Relaxed structures: P-31m Ta2N(0001) on Fm-3m Cu(111)

1 cell of Ta2N(0001) on 4 of Cu(111), with [2-1-10] along [10-1]; the film is strained by −4.4% and −4.4% in the plane and +5.1% along its normal. The learned potential PET-MAD placed the film on the substrate, for up to three pairs of terminations. DFT then relaxed up to 6 Å on each side of the interface, with the rest of the substrate held and the rest of the film rigid, and the same atoms of each slab alone.

The interface (24 Cu, 9 N and 18 Ta atoms), relaxed in r2SCAN+rVV10:
51
Lattice="5.0479 0 0 -2.5239 4.3716 0 0 0 40.32" pbc="T T F"
Cu 1.262 0.724 6.964
Cu 3.787 0.724 6.964
Cu 0.001 2.909 6.964
Cu 2.525 2.909 6.964
Cu 0 1.452 8.992
Cu 2.524 1.452 8.992
Cu -1.262 3.638 8.992
Cu 1.262 3.638 8.992
Cu 0.005 0.002 11.024
Cu 2.529 0.002 11.024
Cu -1.257 2.188 11.024
Cu 1.267 2.188 11.024
Cu 1.274 0.72 13.073
Cu 3.792 0.726 13.073
Cu 0.019 2.902 13.06
Cu 2.537 2.911 13.075
Cu 0.003 1.434 15.127
Cu -1.207 3.606 15.11
Cu 1.268 3.64 15.124
Cu 2.515 1.46 15.15
Cu -2.408 4.278 17.099
Cu 1.134 2.244 17.209
Cu 2.556 0.065 17.256
Cu 3.758 2.125 17.25
Ta 4.487 0.357 19.462
Ta 2.111 1.818 19.534
Ta -0.427 3.197 19.539
N 1.179 0.334 20.726
Ta 2.85 0.33 22.033
Ta 0.334 1.772 22.024
Ta 2.854 3.255 22.006
N 3.693 1.794 23.317
N 1.176 3.242 23.318
Ta 4.53 0.33 24.623
Ta 2.017 1.8 24.623
Ta -0.513 3.241 24.619
N 1.171 0.332 25.879
Ta 0.333 1.786 27.149
Ta 2.85 0.33 27.15
Ta 2.855 3.249 27.151
N 3.695 1.79 28.465
N 1.17 3.247 28.466
Ta 4.537 0.331 29.774
Ta 2.011 1.787 29.771
Ta -0.513 3.244 29.773
N 1.173 0.333 30.995
Ta 2.868 0.33 32.323
Ta 0.324 1.804 32.323
Ta 2.853 3.237 32.323
N 3.697 1.787 33.347
N 1.176 3.242 33.347

The strained slab of P-31m Ta2N(0001) alone (9 N and 18 Ta atoms), relaxed in r2SCAN+rVV10:
27
Lattice="5.0479 0 0 -2.5239 4.3716 0 0 0 26.88" pbc="T T F"
Ta 4.438 0.305 6.6
Ta 2.028 1.814 6.572
Ta -0.484 3.145 6.599
N 1.158 0.307 7.77
Ta 2.825 0.311 9.063
Ta 0.329 1.753 9.064
Ta 2.848 3.234 9.063
N 3.687 1.77 10.353
N 1.161 3.229 10.353
Ta 4.52 0.313 11.656
Ta 2.009 1.781 11.65
Ta -0.517 3.221 11.656
N 1.165 0.32 12.912
Ta 2.844 0.318 14.183
Ta 0.326 1.774 14.182
Ta 2.849 3.236 14.183
N 3.688 1.777 15.497
N 1.164 3.235 15.499
Ta 4.531 0.319 16.807
Ta 2.005 1.775 16.803
Ta -0.519 3.232 16.806
N 1.167 0.32 18.028
Ta 2.862 0.318 19.355
Ta 0.318 1.792 19.356
Ta 2.846 3.225 19.355
N 3.691 1.775 20.379
N 1.17 3.23 20.379

The interface (24 Cu, 9 N and 18 Ta atoms), relaxed in r2SCAN+rVV10:
51
Lattice="5.0479 0 0 -2.5239 4.3716 0 0 0 40.32" pbc="T T F"
Cu 1.262 0.724 6.895
Cu 3.787 0.724 6.895
Cu 0.001 2.909 6.895
Cu 2.525 2.909 6.895
Cu 0 1.452 8.923
Cu 2.524 1.452 8.923
Cu -1.262 3.638 8.923
Cu 1.262 3.638 8.923
Cu 0.005 0.002 10.955
Cu 2.529 0.002 10.955
Cu -1.257 2.188 10.955
Cu 1.267 2.188 10.955
Cu 1.269 0.735 13
Cu 3.795 0.724 12.998
Cu 0.014 2.918 13.009
Cu 2.545 2.917 12.999
Cu 2.544 1.457 15.042
Cu -0.012 1.448 15.056
Cu 1.304 3.627 15.062
Cu -1.235 3.676 15.062
Cu 2.627 0.064 17.101
Cu 1.279 2.087 17.077
Cu 3.706 2.24 17.08
Cu 0.015 0.004 17.218
N 0 2.913 18.425
Ta 4.219 1.423 19.591
Ta 1.683 2.929 19.595
Ta -0.888 4.357 19.599
N 2.514 1.445 20.868
Ta 0.827 1.452 22.121
Ta 3.357 2.906 22.114
Ta 0.829 4.359 22.121
N -0.015 2.906 23.424
N 2.514 4.362 23.425
Ta 4.19 1.448 24.724
Ta 1.675 2.901 24.72
Ta -0.849 4.371 24.722
N 2.512 1.451 25.995
Ta 0.834 1.452 27.266
Ta 3.353 2.904 27.266
Ta 0.828 4.367 27.267
N -0.013 2.907 28.578
N 2.512 4.367 28.575
Ta 4.192 1.449 29.893
Ta 1.674 2.904 29.885
Ta -0.848 4.368 29.888
N 2.509 1.453 31.128
Ta 0.811 1.458 32.435
Ta 3.356 2.919 32.437
Ta 0.829 4.358 32.443
N 2.51 4.369 33.466

The strained slab of P-31m Ta2N(0001) alone (9 N and 18 Ta atoms), relaxed in r2SCAN+rVV10:
27
Lattice="5.0479 0 0 -2.5239 4.3716 0 0 0 28" pbc="T T F"
N -0.01 2.938 6.558
Ta -0.823 1.462 7.607
Ta 1.645 2.946 7.637
Ta -0.893 4.347 7.648
N 2.509 1.461 8.897
Ta 3.35 0.007 10.127
Ta 0.826 1.468 10.132
Ta 3.354 2.916 10.123
N 5.035 0.004 11.43
N -0.016 2.921 11.429
Ta 1.672 0.011 12.727
Ta 4.187 1.461 12.729
Ta 1.673 2.914 12.725
N 2.51 1.463 14.001
Ta 3.349 0.008 15.272
Ta 0.831 1.464 15.271
Ta 3.35 2.916 15.272
N 5.034 0.007 16.58
N -0.016 2.919 16.583
Ta 1.673 0.009 17.894
Ta 4.189 1.461 17.898
Ta 1.671 2.917 17.89
N 2.506 1.466 19.134
Ta 0.808 1.47 20.44
Ta 3.353 2.931 20.442
Ta 0.826 4.37 20.448
N 5.031 0.01 21.472
